Relaxed surfaces of CdHgSn2Li4S8 (P-42m)

Miller indices refer to the conventional cell with roughly a = 5.7 Å, c = 11.2 Å. A slab's termination, or an adsorbate's site, needn't be the most stable one. Unless it was free, the lattice is the bulk crystal's, which may come from another functional.

A (001) slab (1 Cd, 1 Hg, 4 Li, 8 S and 2 Sn atoms), relaxed in r2SCAN+rVV10 with the first 6 atoms held:
16
Lattice="5.6468 0 0 0 5.6468 0 0 0 25.5975" pbc="T T F"
S 1.474 1.474 11.454
S 4.173 4.173 11.454
Li 2.823 0 12.793
Li 0 2.823 12.793
S 4.305 1.341 14.125
S 1.341 4.305 14.125
Li 0 2.823 7.748
S 4.068 1.383 8.508
S 1.579 4.264 8.508
Cd 0 0 9.992
Sn 2.823 2.823 9.986
Sn 0 0 15.605
Hg 2.823 2.823 15.601
S 1.221 1.442 17.098
S 4.426 4.205 17.098
Li 2.823 0 17.812

A (101) slab (6 Cd, 6 Hg, 24 Li, 48 S and 12 Sn atoms), relaxed in r2SCAN+rVV10:
96
Lattice="11.2935 0 0 0 12.5586 0 0 0 29.5113" pbc="T T F"
S 1.168 1.801 7.675
S 6.869 1.857 7.685
S 4.07 8.136 7.655
S 9.563 8.029 7.76
Hg 2.862 3.275 8.293
Li 2.801 0.101 8.424
Li 5.564 6.52 8.375
Li 8.131 0.073 8.537
Li 10.966 6.218 8.619
Cd 0.023 9.29 8.737
S 9.777 4.283 8.976
S 6.941 10.641 8.994
S 4.538 4.524 9.312
S 1.766 10.765 9.389
Sn 11.098 2.491 9.648
Sn 8.196 8.797 9.644
Sn 5.924 2.454 9.684
Sn 3.18 8.747 9.68
S 9.924 0.459 10.168
S 4.298 0.697 10.216
S 1.437 7.021 10.151
S 7.054 6.775 10.262
Li 8.546 4.946 10.894
Li 5.632 11.294 10.853
Li 2.762 5.113 10.981
Li 0.077 11.363 11.1
S 1.326 3.182 11.423
S 9.852 9.432 11.371
S 7.093 3.172 11.657
S 4.3 9.43 11.681
Hg 2.849 1.261 12.226
Cd 0.015 7.493 12.231
Hg 8.552 1.151 12.252
Cd 5.713 7.432 12.309
S 6.998 11.759 12.804
S 4.165 5.507 12.888
S 9.86 5.508 12.874
S 1.418 11.81 12.982
Li 0.09 3.714 13.442
Li 8.55 10.004 13.385
Li 5.643 3.686 13.491
Li 2.86 9.967 13.53
S 10.028 1.869 14.201
S 1.478 8.115 14.215
S 7.207 8.149 14.217
S 4.314 1.836 14.256
Sn 8.508 6.199 14.739
Sn 5.694 12.47 14.689
Sn 2.862 6.224 14.773
Sn 0.048 12.511 14.822
S 1.56 4.274 15.294
S 7.125 4.308 15.297
S 4.381 10.553 15.31
S 9.961 10.586 15.255
Li 8.506 2.456 15.981
Li 11.29 8.737 16.02
Li 2.904 2.418 16.127
Li 5.737 8.708 16.069
S 7.065 0.612 16.529
S 4.213 6.914 16.637
S 9.812 6.916 16.623
S 1.351 0.664 16.708
Cd 0.066 4.99 17.202
Cd 5.662 4.929 17.281
Hg 8.496 11.161 17.285
Hg 2.906 11.271 17.259
S 9.947 2.992 17.83
S 1.446 9.25 17.855
S 4.205 2.991 18.14
S 6.973 9.24 18.088
Li 5.724 1.06 18.411
Li 8.409 7.309 18.53
Li 2.899 7.476 18.617
Li 11.278 1.128 18.658
S 1.407 5.647 19.25
S 9.945 11.726 19.296
S 4.277 11.964 19.344
S 7.083 5.401 19.36
Sn 8.826 3.676 19.831
Sn 0.277 9.968 19.827
Sn 2.549 3.626 19.867
Sn 5.452 9.932 19.863
S 7.413 1.657 20.122
S 10.185 7.899 20.199
S 1.294 1.781 20.518
S 4.13 8.139 20.536
Cd 5.67 3.132 20.774
Li 5.32 6.205 20.892
Li 2.484 12.349 20.974
Li 11.211 5.902 21.137
Li 8.448 12.321 21.087
Hg 8.509 9.148 21.218
S 3.916 4.393 21.751
S 1.222 10.565 21.826
S 6.815 10.622 21.836
S 9.717 4.287 21.856

A (112) slab (4 Cd, 4 Hg, 16 Li, 32 S and 8 Sn atoms), relaxed in r2SCAN+rVV10 with the first 16 atoms held:
64
Lattice="7.9857 0 0 0 13.7697 0 0 0 27.3973" pbc="T T F"
S 0 0.04 13.7
S 2.084 3.316 13.703
S 5.901 3.316 13.703
S 0 6.907 13.702
S 2.096 10.19 13.696
S 5.89 10.19 13.696
S 3.993 6.805 13.845
S 3.993 13.694 13.862
Li 1.996 7.947 14.55
Li 5.989 7.947 14.55
Li 1.996 1.067 14.553
Li 5.989 1.067 14.553
Cd 0 4.507 14.551
Sn 3.993 4.507 14.551
Hg 0 11.392 14.551
Sn 3.993 11.392 14.551
S 2.148 8.085 7.054
S 5.934 8.109 7.071
S 2.052 1.209 7.17
S 4.107 4.563 7.155
S 3.984 11.488 7.158
Li 2.379 5.906 7.997
Sn 4.028 9.29 7.998
Sn 3.778 2.436 8.08
Li 5.726 5.952 8.066
Li 5.696 12.669 8.085
Li 2.35 12.868 8.104
Hg 6.552 1.676 8.221
Cd 0.061 8.674 8.193
S 1.909 5.678 10.382
S 6.105 5.656 10.416
S 4.014 9.236 10.432
S 1.886 12.51 10.433
S 6.097 12.575 10.416
S 7.973 2.246 10.496
S 3.965 2.439 10.521
S 0.011 9.155 10.646
Sn 0.025 0.009 11.296
Hg 3.949 0.02 11.283
Li 1.933 3.423 11.283
Li 6.023 3.398 11.311
Sn 0.013 6.836 11.316
Cd 4.006 6.856 11.293
Li 2.051 10.276 11.298
Li 5.961 10.311 11.285
S 6.141 0.892 16.889
S 3.957 4.643 16.93
S 1.79 7.842 16.948
S 6.226 7.696 17.022
S 4 11.343 16.971
S 7.954 4.429 17.077
S 0.006 11.346 17.073
S 2.071 1.038 17.23
Hg 4.045 8.712 17.205
Li 1.921 5.595 17.648
Li 1.986 12.44 17.677
Li 6.021 12.419 17.677
Sn 0.003 2.141 17.847
Cd 4.249 2.267 17.9
Li 5.997 5.335 18.113
Sn 7.97 9.12 18.097
S 5.517 3.409 19.803
S 7.262 2.345 20.151
S 0.014 9.254 20.336

A (001) slab (2 Cd, 2 Hg, 8 Li, 16 S and 4 Sn atoms), relaxed in r2SCAN+rVV10:
32
Lattice="5.6468 0 0 0 11.2935 0 0 0 25.5975" pbc="T T F"
Sn 5.592 0.064 6.963
S 3.489 6.204 7.566
Hg 2.213 8.119 8.051
S 4.206 1.357 8.379
S 5.179 6.376 8.792
S 1.076 10.037 8.821
Li 2.878 0.03 9.894
Li 3.195 5.642 9.949
Li 5.481 2.544 9.959
Li 5.553 8.33 10.114
S 1.446 1.39 11.346
S 1.57 6.956 11.295
S 4.121 9.763 11.324
S 4.218 4.017 11.359
Sn 2.815 2.722 12.812
Cd 0.021 5.547 12.789
Sn 2.832 8.369 12.786
Cd 5.626 11.193 12.808
S 1.428 9.664 14.238
S 4.077 1.31 14.303
S 1.525 4.117 14.273
S 4.201 7.037 14.251
Li 0.094 2.683 15.484
Li 0.166 8.191 15.638
Li 2.451 11.289 15.648
Li 2.769 5.676 15.703
S 0.467 0.729 16.805
S 4.571 4.39 16.777
S 1.44 7.003 17.219
Hg 3.434 2.472 17.546
S 2.158 0.558 18.032
Sn 0.055 5.711 18.634

A (001) slab (2 Cd, 2 Hg, 8 Li, 16 S and 4 Sn atoms), relaxed in r2SCAN+rVV10 with the first 18 atoms held:
32
Lattice="5.6468 0 0 0 5.6468 0 0 0 36.8151" pbc="T T F"
Li 2.823 0 12.793
Li 0 2.823 12.793
S 4.305 1.341 14.125
S 1.341 4.305 14.125
Sn 0 0 15.6
Hg 2.823 2.823 15.6
S 1.341 1.341 17.076
S 4.305 4.305 17.076
Li 2.823 0 18.408
Li 0 2.823 18.408
S 4.173 1.474 19.747
S 1.474 4.173 19.747
Cd 0 0 21.209
Sn 2.823 2.823 21.209
S 1.474 1.474 22.672
S 4.173 4.173 22.672
Li 2.823 0 24.011
Li 0 2.823 24.011
Li 0 2.823 7.752
S 4.065 1.381 8.507
S 1.582 4.266 8.507
Cd 0 0 9.99
Sn 2.823 2.823 9.985
S 1.465 1.482 11.452
S 4.181 4.165 11.452
S 4.294 1.334 25.344
S 1.353 4.313 25.344
Sn 0 0 26.82
Hg 2.823 2.823 26.825
S 1.216 1.443 28.317
S 4.43 4.204 28.317
Li 2.823 0 29.018
